Relaxed surfaces of YP5 (P21/m)

Miller indices refer to the conventional cell with roughly a = 4.9 Å, b = 9.4 Å, c = 5.3 Å, beta = 102.5°. A slab's termination, or an adsorbate's site, needn't be the most stable one. Unless it was free, the lattice is the bulk crystal's, which may come from another functional.

A (100) slab (30 P and 6 Y atoms), relaxed in r2SCAN:
36
Lattice="5.3661 0 0 0 9.4188 0 0 0 29.8396" pbc="T T F"
Y 2.258 2.355 9.133
P 4.91 2.355 9.115
P 1.941 5.125 9.077
P 1.941 9.004 9.077
P 5.231 5.564 9.485
P 5.231 8.564 9.485
P 4.616 0.836 10.723
P 4.616 3.874 10.723
P 2.502 0.349 11.084
P 2.502 4.361 11.084
P 5.174 7.064 11.105
Y 2.451 7.064 12.391
Y 0.82 2.355 12.648
P 3.475 2.355 13.878
P 0.813 5.005 13.893
P 0.813 9.123 13.893
P 4.138 5.573 14.345
P 4.138 8.555 14.345
P 3.432 0.864 15.495
P 3.432 3.846 15.495
P 1.391 0.296 15.947
P 1.391 4.414 15.947
P 4.095 7.064 15.961
Y 1.384 7.064 17.192
Y 5.119 2.355 17.448
P 2.396 2.355 18.735
P 5.068 5.058 18.756
P 5.068 9.07 18.756
P 2.954 5.545 19.117
P 2.954 8.583 19.117
P 2.34 0.855 20.355
P 2.34 3.855 20.355
P 2.661 7.064 20.724
Y 5.312 7.064 20.707
P 0.263 0.415 20.763
P 0.263 4.294 20.763

A (100) slab (30 P and 6 Y atoms), relaxed in r2SCAN with the first 12 atoms held:
36
Lattice="5.3661 0 0 0 9.4188 0 0 0 28.5197" pbc="T T F"
P 4.5 2.355 12.506
P 1.862 4.98 12.542
P 1.862 9.149 12.542
P 5.205 5.576 13.012
P 5.205 8.553 13.012
P 4.473 0.866 14.131
P 4.473 3.843 14.131
P 2.451 0.27 14.6
P 2.451 4.439 14.6
P 5.178 7.064 14.636
Y 0.808 2.355 16.014
Y 2.451 7.064 15.985
P 2.572 0.593 7.753
P 2.572 4.117 7.753
P 0.9 2.355 7.936
P 0.788 5.436 8.028
P 0.788 8.692 8.028
P 0.143 0.761 9.461
P 0.143 3.948 9.461
P 1.032 7.064 9.499
P 3.414 0.376 9.766
P 3.414 4.333 9.766
Y 3.519 7.064 11.003
Y 1.85 2.355 11.189
P 3.522 2.355 17.435
P 0.709 5.025 17.509
P 0.709 9.103 17.509
P 4.02 5.632 17.933
P 4.02 8.496 17.933
P 3.366 0.897 19.084
P 3.366 3.812 19.084
Y 1.028 7.064 19.372
P 1.283 0.471 19.578
P 1.283 4.239 19.578
P 3.77 7.064 19.68
Y 5.004 2.355 20.608

A (10-1) slab (30 P and 6 Y atoms), relaxed in r2SCAN:
36
Lattice="6.4944 0 0 0 9.4188 0 0 0 28.2448" pbc="T T F"
P 3.846 2.355 7.422
P 5.186 1.198 8.712
P 5.186 3.511 8.712
Y 1.35 2.355 9.036
P 2.27 4.963 9.56
P 2.27 9.165 9.56
P 4.191 0.359 10.485
P 4.191 4.351 10.485
P 1.303 5.541 11.38
P 1.303 8.587 11.38
Y 5.257 7.064 11.606
P 0.449 2.355 11.754
P 2.465 7.064 12.5
P 1.666 0.843 12.774
Y 4.172 2.355 12.763
P 1.666 3.866 12.774
P 5.206 4.959 13.659
P 5.206 9.169 13.659
P 0.657 0.249 14.586
P 0.657 4.46 14.586
P 4.197 5.552 15.471
Y 1.69 7.064 15.482
P 4.197 8.576 15.471
P 3.397 2.355 15.745
P 5.414 7.064 16.49
Y 0.606 2.355 16.639
P 4.56 0.832 16.865
P 4.56 3.878 16.865
P 1.672 5.068 17.76
P 1.672 9.06 17.76
P 3.592 0.254 18.685
P 3.592 4.455 18.685
Y 4.513 7.064 19.208
P 0.677 5.907 19.532
P 0.677 8.221 19.532
P 2.017 7.064 20.823

A (110) slab (30 P and 6 Y atoms), relaxed in r2SCAN with the first 15 atoms held:
36
Lattice="5.3661 0 0 1.0539 10.597 0 0 0 27.9479" pbc="T T F"
P 3.505 0.881 11.638
Y 4.558 8.511 11.665
P 2.916 6.01 11.966
P 0.893 6.325 12.657
P 5.527 4.272 12.857
P 3.505 4.587 13.548
Y 1.862 2.086 13.849
P 2.916 9.716 13.877
P 0.893 8.971 14.021
P 0.866 6.903 14.783
P 4.5 1.468 15.048
P 5.527 9.998 15.81
Y 3.504 6.285 15.982
P 3.505 9.253 15.954
P 1.862 3.785 16.282
P 2.154 8.066 8.51
P 4.36 8.098 8.652
P 1.574 5.988 8.766
P 4.843 6.081 8.875
P 2.913 1.18 9.522
P 0.87 0.5 9.651
Y 3.074 3.975 9.999
P 1.898 9.038 10.51
P 0.392 3.493 10.808
P 0.235 1.424 11.552
P 5.15 4.081 17.011
P 4.487 1.988 17.192
P 2.409 2.226 17.815
P 1.801 7.354 18.144
Y 1.896 10.264 18.13
P 5.053 6.807 18.413
Y 2.193 4.792 19.032
P 4.542 9.917 19.123
P 4.928 4.657 19.167
P 4.466 8.013 20.156
P 2.41 7.299 20.288

A (120) slab (40 P and 8 Y atoms), relaxed in r2SCAN:
48
Lattice="5.3661 0 0 2.1079 13.5293 0 0 0 27.4648" pbc="T T F"
P 0.907 1.328 7.589
P 2.907 2.199 7.675
P 2.981 12.697 7.946
P 1.687 6.963 8.643
P 4.968 7.077 8.738
Y 5.601 12.145 8.755
P 2.242 9.042 8.988
P 4.454 9.111 9.103
Y 3.268 4.564 9.319
P 3.515 1.377 9.633
P 5.945 3.953 9.65
P 0.301 1.757 9.651
P 1.922 11.496 10.99
P 3.93 12.307 11.088
P 1.915 9.29 11.19
P 2.936 6.096 11.675
P 5.596 4.005 11.832
Y 1.871 1.581 12.05
Y 4.567 8.489 12.067
P 6.238 6.048 12.334
P 3.517 4.11 12.463
P 4.523 0.638 12.93
P 4.533 11.253 12.958
P 6.573 11.948 13.023
P 6.268 8.139 14.442
P 6.209 5.92 14.534
P 2.941 8.834 14.507
P 1.849 2.447 15.002
P 4.494 0.509 15.131
Y 3.495 4.977 15.415
Y 2.907 11.597 15.398
P 5.136 2.552 15.632
P 2.43 0.461 15.79
P 5.559 10.797 16.275
P 3.544 7.779 16.377
P 5.552 8.591 16.475
P 4.788 2.604 17.815
P 5.065 4.8 17.814
P 1.851 5.181 17.832
Y 2.098 1.993 18.146
P 3.02 10.975 18.362
P 5.232 11.045 18.477
Y 1.873 7.942 18.709
P 2.506 13.009 18.727
P 5.787 13.124 18.822
P 4.493 7.39 19.519
P 2.459 4.358 19.789
P 4.459 5.23 19.876
